Relaxed crystal structures

CdGa2S4 (P-3m1), relaxed in r2SCAN+rVV10:
{"group": "P-3m1", "cell": {"a": 3.753, "c": 12.375}, "sites": [["Cd", "1b", 0, 0, 0.5], ["Ga", "2d", "1/3", "2/3", 0.2047], ["S", "2d", "1/3", "2/3", 0.8729], ["S", "2d", "1/3", "2/3", 0.3809]]}

Ga3AsS2 (P3m1), relaxed in r2SCAN:
{"group": "P3m1", "cell": {"a": 3.76, "c": 11.108}, "sites": [["S", "1b", "1/3", "2/3", 0], ["Ga", "1a", 0, 0, 0.0906], ["Ga", "1a", 0, 0, 0.3106], ["As", "1b", "1/3", "2/3", 0.3987], ["Ga", "1b", "1/3", "2/3", 0.6134], ["S", "1c", "2/3", "1/3", 0.6992]]}

GaSiS (R-3m), relaxed in r2SCAN+rVV10:
{"group": "R-3m", "cell": {"a": 3.701, "c": 32.332}, "sites": [["Ga", "6c", 0, 0, 0.2536], ["Si", "6c", 0, 0, 0.1796], ["S", "6c", 0, 0, 0.3821]]}

GaSiS (P-3m1), relaxed in r2SCAN+rVV10:
{"group": "P-3m1", "cell": {"a": 3.687, "c": 10.849}, "sites": [["Ga", "2d", "1/3", "2/3", 0.2397], ["Si", "2d", "1/3", "2/3", 0.4608], ["S", "2d", "2/3", "1/3", 0.146]]}

Ga4GeSiS4 (R3m), relaxed in r2SCAN+rVV10:
{"group": "R3m", "cell": {"a": 3.671, "c": 55.772}, "sites": [["S", "3a", 0, 0, 0.3333], ["Ga", "3a", 0, 0, 0.0183], ["Si", "3a", 0, 0, 0.061], ["Ge", "3a", 0, 0, 0.7439], ["Ga", "3a", 0, 0, 0.7873], ["S", "3a", 0, 0, 0.1389], ["S", "3a", 0, 0, 0.8625], ["Ga", "3a", 0, 0, 0.2143], ["Ga", "3a", 0, 0, 0.2581], ["S", "3a", 0, 0, 0.9431]]}

Ga2GeS4 (P-3m1), relaxed in r2SCAN+rVV10:
{"group": "P-3m1", "cell": {"a": 3.71, "c": 12.555}, "sites": [["Ga", "2d", "1/3", "2/3", 0.2966], ["Ge", "1a", 0, 0, 0], ["S", "2d", "1/3", "2/3", 0.1218], ["S", "2d", "1/3", "2/3", 0.6259]]}

GeS (Fm-3m), relaxed in r2SCAN+rVV10:
{"group": "Fm-3m", "cell": {"a": 5.371}, "sites": [["Ge", "4a", 0, 0, 0], ["S", "4b", 0.5, 0.5, 0.5]]}

GaSiS (R-3m), relaxed in r2SCAN:
{"group": "R-3m", "cell": {"a": 3.712, "c": 33.25}, "sites": [["Ga", "6c", 0, 0, 0.082], ["Si", "6c", 0, 0, 0.1541], ["S", "6c", 0, 0, 0.3852]]}
